Relaxed surfaces of CsScBe2Al6V2O18 (R-3m)

Miller indices refer to the conventional cell with roughly a = 5.6 Å, c = 37.0 Å. A slab's termination, or an adsorbate's site, needn't be the most stable one. Unless it was free, the lattice is the bulk crystal's, which may come from another functional.

A (0001) slab (24 Al, 8 Be, 4 Cs, 72 O, 4 Sc and 8 V atoms), relaxed in r2SCAN with the first 66 atoms held:
120
Lattice="5.6371 0 0 0 9.7638 0 0 0 41.4054" pbc="T T F"
Be 0 3.255 14.155
Be 2.819 8.137 14.155
Sc 2.819 1.627 14.446
Sc 0 6.509 14.446
Be 0 0 14.738
Be 2.819 4.882 14.738
O 1.258 0.726 15.552
O 4.379 0.726 15.552
O 2.819 3.429 15.552
O 1.56 5.608 15.552
O 4.077 5.608 15.552
O 0 8.311 15.552
O 0 3.255 15.772
O 2.819 8.137 15.772
Al 0 1.583 16.707
Al 1.447 4.09 16.707
Al 4.19 4.09 16.707
Al 2.819 6.465 16.707
Al 1.371 8.972 16.707
Al 4.266 8.972 16.707
O 0 0 17.645
O 2.819 4.882 17.645
O 1.385 2.455 17.736
O 4.253 2.455 17.736
O 0 4.853 17.736
O 1.434 7.337 17.736
O 4.203 7.337 17.736
O 2.819 9.735 17.736
V 2.819 1.627 18.34
V 0 6.509 18.34
O 2.819 1.627 19.945
O 0 6.509 19.945
Cs 0 3.255 20.703
Cs 2.819 8.137 20.703
O 0 0 21.46
O 2.819 4.882 21.46
V 0 0 23.065
V 2.819 4.882 23.065
O 0 1.656 23.669
O 1.385 4.054 23.669
O 4.253 4.054 23.669
O 2.819 6.538 23.669
O 1.434 8.936 23.669
O 4.203 8.936 23.669
O 2.819 1.627 23.76
O 0 6.509 23.76
Al 2.819 0.044 24.699
Al 1.447 2.419 24.699
Al 4.19 2.419 24.699
Al 0 4.926 24.699
Al 1.371 7.301 24.699
Al 4.266 7.301 24.699
O 0 3.255 25.633
O 2.819 8.137 25.633
O 1.56 0.901 25.854
O 4.077 0.901 25.854
O 2.819 3.08 25.854
O 1.258 5.783 25.854
O 4.379 5.783 25.854
O 0 7.962 25.854
Be 2.819 1.627 26.668
Be 0 6.509 26.668
Sc 0 0 26.959
Sc 2.819 4.882 26.959
Be 0 3.255 27.251
Be 2.819 8.137 27.251
Cs 0 9.744 8.516
O 2.819 1.507 8.942
O 0 6.634 8.939
V 0 6.512 10.537
V 2.819 1.621 10.554
O 1.384 0.8 11.164
O 4.253 0.8 11.164
O 0 3.243 11.245
O 2.819 3.265 11.151
O 1.425 5.686 11.16
O 4.212 5.686 11.16
O 2.819 8.149 11.242
O 0 8.169 11.173
Al 0 1.678 12.207
Al 1.37 4.053 12.173
Al 4.267 4.053 12.173
Al 2.819 6.547 12.166
Al 1.446 8.921 12.201
Al 4.191 8.921 12.201
O 0 0.003 13.126
O 2.819 4.879 13.115
O 1.26 2.529 13.342
O 4.378 2.529 13.342
O 0 4.704 13.34
O 1.564 7.41 13.341
O 4.074 7.41 13.341
O 2.819 9.591 13.342
O 0 1.801 28.063
O 1.255 3.981 28.065
O 4.382 3.981 28.065
O 2.819 6.687 28.065
O 1.559 8.862 28.063
O 4.078 8.862 28.063
O 2.819 1.625 28.279
O 0 6.512 28.291
Al 1.373 2.47 29.205
Al 4.265 2.47 29.205
Al 0 4.844 29.24
Al 1.448 7.338 29.233
Al 4.189 7.338 29.233
Al 2.819 9.713 29.198
O 1.435 0.827 30.242
O 4.202 0.827 30.242
O 0 3.243 30.164
O 2.819 3.222 30.232
O 1.393 5.705 30.246
O 4.244 5.705 30.246
O 2.819 8.148 30.16
O 0 8.126 30.254
V 0 0.006 30.852
V 2.819 4.879 30.869
O 0 0.12 32.464
O 2.819 4.757 32.466
Cs 2.819 1.647 32.889
